Relaxed structures: P42/nmc ZrO2(001) on R-3m BaTiF6(10-10)

4 cells of ZrO2(001) on 1 of BaTiF6(10-10), with [010] along [0001]; the film is strained by +2.1% and −0.2% in the plane and −0.2% along its normal. The learned potential PET-MAD placed the film on the substrate, for up to three pairs of terminations. DFT then relaxed up to 6 Å on each side of the interface, with the rest of the substrate held and the rest of the film rigid, and the same atoms of each slab alone.

The interface (9 Ba, 54 F, 56 O, 9 Ti and 28 Zr atoms), relaxed in r2SCAN+rVV10:
156
Lattice="7.1765 0 0 0 7.3458 0 0 0 51.2" pbc="T T F"
F 4.718 0.002 6.632
F 7.165 1.252 7.289
F 0.005 6.113 7.29
Ti 6.004 0.004 7.958
Ba 2.388 0.004 8.242
F 4.875 1.337 8.776
F 7.14 3.68 8.8
F 4.883 6.009 8.777
F 2.309 2.408 9.329
F 2.312 4.944 9.331
F 7.057 0.005 9.556
Ti 1.176 3.676 10.152
Ba 4.8 3.675 10.212
F 2.444 0.002 10.877
F 0.134 2.379 10.992
F 0.132 4.972 10.992
F 4.696 1.285 11.601
F 2.383 3.676 11.608
F 4.697 6.062 11.601
Ba 7.161 0.002 12.293
Ti 3.585 0 12.375
F 4.849 3.673 12.984
F 2.457 1.294 13.104
F 2.457 6.052 13.104
F 7.111 2.379 13.731
F 7.111 4.967 13.731
F 4.719 0 13.851
Ba 2.392 3.673 14.477
Ti 5.981 3.673 14.477
F 0.065 0 15.104
F 4.849 2.379 15.224
F 4.849 4.967 15.224
F 2.327 1.294 15.851
F 2.327 6.052 15.851
F 7.111 3.673 15.971
Ti 1.196 0 16.598
Ba 4.784 0 16.598
F 2.457 3.673 17.225
F 0.065 1.294 17.345
F 0.065 6.052 17.345
F 4.719 2.379 17.972
F 4.719 4.967 17.972
F 2.327 0 18.092
Ba 0 3.673 18.719
Ti 3.588 3.673 18.719
F 4.849 0 19.345
F 2.457 2.379 19.465
F 2.457 4.967 19.465
F 7.111 1.294 20.092
F 7.111 6.052 20.092
F 4.719 3.673 20.212
Ti 5.993 7.343 20.815
Ba 2.427 0 20.879
F 0.032 3.709 21.502
F 4.914 1.276 21.653
F 4.905 6.067 21.65
F 2.28 2.368 22.211
F 0.059 7.321 22.239
F 2.226 5.023 22.253
Ti 1.167 3.657 22.989
Ba 4.724 3.67 23.168
F 0.011 2.352 23.687
F 7.149 4.871 23.827
F 2.328 0.059 24.165
F 2.337 3.674 24.392
F 4.622 1.279 24.556
F 4.556 6.151 24.561
Ba 6.943 7.309 24.789
Ti 3.499 0.073 25.662
F 3.245 1.944 26.352
F 6.988 1.791 26.542
F 3.355 5.527 26.5
O 1.854 0.027 26.8
O 4.932 0.064 26.934
O 5.306 3.842 26.951
O 1.383 3.863 27.066
Zr 1.541 2.106 27.882
Zr 5.219 2.108 27.853
Zr 1.676 5.608 27.949
Zr 5.054 5.51 28.008
O 6.956 5.801 28.596
O 3.405 2.038 28.847
O 6.919 1.8 29.014
O 3.332 5.373 29.094
O 5.237 3.718 29.542
O 1.514 3.579 29.609
O 5.088 7.184 29.614
O 1.636 7.276 29.555
Zr 3.378 3.422 30.536
Zr 6.958 7.113 30.47
Zr 6.953 3.329 30.667
Zr 3.355 7.037 30.684
O 6.945 5.298 31.466
O 6.923 1.513 31.623
O 3.347 1.62 31.554
O 3.337 5.205 31.65
O 5.191 3.396 32.146
O 1.474 3.394 32.18
O 1.597 7.073 32.172
O 5.068 7.069 32.201
Zr 1.543 1.56 33.17
Zr 5.131 1.56 33.17
Zr 1.543 5.233 33.17
Zr 5.131 5.233 33.17
O 3.337 1.56 34.213
O 6.926 1.56 34.213
O 3.337 5.233 34.213
O 6.926 5.233 34.213
O 1.543 3.397 34.74
O 5.132 3.397 34.74
O 1.543 7.07 34.74
O 5.132 7.07 34.74
Zr 3.337 3.394 35.784
Zr 6.925 3.394 35.784
Zr 3.337 7.067 35.784
Zr 6.925 7.067 35.784
O 3.336 1.558 36.802
O 6.924 1.558 36.802
O 3.336 5.231 36.802
O 6.924 5.231 36.802
O 1.54 3.396 37.345
O 5.128 3.396 37.345
O 1.54 7.069 37.345
O 5.128 7.069 37.345
Zr 1.543 1.56 38.362
Zr 5.131 1.56 38.362
Zr 1.543 5.233 38.362
Zr 5.131 5.233 38.362
O 3.337 1.564 39.371
O 6.925 1.564 39.371
O 3.337 5.237 39.371
O 6.925 5.237 39.371
O 1.542 3.397 39.987
O 5.13 3.397 39.987
O 1.542 7.07 39.987
O 5.13 7.07 39.987
Zr 3.334 3.388 40.995
Zr 6.922 3.388 40.995
Zr 3.334 7.061 40.995
Zr 6.922 7.061 40.995
O 3.349 1.553 41.934
O 6.937 1.553 41.934
O 3.349 5.226 41.934
O 6.937 5.226 41.934
O 1.562 3.388 42.694
O 5.15 3.388 42.694
O 1.562 7.061 42.694
O 5.15 7.061 42.694
Zr 1.563 1.552 43.594
Zr 5.152 1.552 43.594
Zr 1.563 5.225 43.594
Zr 5.152 5.225 43.594
O 3.357 1.555 44.545
O 6.945 1.555 44.545
O 3.357 5.228 44.545
O 6.945 5.228 44.545

The strained slab of P42/nmc ZrO2(001) alone (56 O and 28 Zr atoms), relaxed in r2SCAN+rVV10:
84
Lattice="7.1765 0 0 0 7.3458 0 0 0 30.72" pbc="T T F"
O 1.53 0.525 6.586
O 5.117 3.474 6.604
O 1.53 4.198 6.586
O 5.119 7.147 6.604
Zr 5.119 1.575 7.504
Zr 1.531 2.405 7.463
Zr 5.119 5.248 7.504
Zr 1.531 6.078 7.463
O 3.33 2.039 8.384
O 6.908 2.042 8.383
O 3.33 5.714 8.383
O 6.908 5.713 8.384
O 5.12 0.22 9.269
O 1.532 3.629 9.255
O 5.12 3.892 9.269
O 1.532 7.301 9.255
Zr 3.338 3.389 10.2
Zr 6.902 3.389 10.198
Zr 3.338 7.062 10.199
Zr 6.902 7.062 10.2
O 3.322 1.577 11.167
O 6.921 1.578 11.166
O 6.92 5.25 11.167
O 3.322 5.25 11.166
O 1.535 3.393 11.785
O 5.122 3.379 11.774
O 1.534 7.066 11.785
O 5.123 7.052 11.774
Zr 1.542 1.55 12.768
Zr 5.13 1.55 12.768
Zr 1.542 5.223 12.768
Zr 5.13 5.223 12.768
O 3.336 1.55 13.811
O 6.924 1.55 13.811
O 3.336 5.222 13.811
O 6.924 5.222 13.811
O 1.542 3.387 14.338
O 5.13 3.387 14.338
O 1.542 7.06 14.338
O 5.13 7.06 14.338
Zr 3.336 3.384 15.382
Zr 6.924 3.384 15.382
Zr 3.336 7.057 15.382
Zr 6.924 7.057 15.382
O 3.334 1.548 16.4
O 6.923 1.548 16.4
O 3.334 5.221 16.4
O 6.923 5.221 16.4
O 1.539 3.386 16.943
O 5.127 3.386 16.943
O 1.539 7.058 16.943
O 5.127 7.058 16.943
Zr 1.542 1.55 17.96
Zr 5.13 1.55 17.96
Zr 1.542 5.223 17.96
Zr 5.13 5.223 17.96
O 3.336 1.554 18.969
O 6.924 1.554 18.969
O 3.336 5.227 18.969
O 6.924 5.227 18.969
O 1.541 3.387 19.586
O 5.129 3.387 19.586
O 1.541 7.06 19.586
O 5.129 7.06 19.586
Zr 3.333 3.378 20.594
Zr 6.921 3.378 20.594
Zr 3.333 7.051 20.594
Zr 6.921 7.051 20.594
O 3.348 1.543 21.533
O 6.936 1.543 21.533
O 3.348 5.216 21.533
O 6.936 5.216 21.533
O 1.561 3.378 22.292
O 5.149 3.378 22.292
O 1.561 7.05 22.292
O 5.149 7.05 22.292
Zr 1.562 1.542 23.192
Zr 5.15 1.542 23.192
Zr 1.562 5.215 23.192
Zr 5.15 5.215 23.192
O 3.355 1.545 24.144
O 6.943 1.545 24.144
O 3.355 5.218 24.144
O 6.943 5.218 24.144
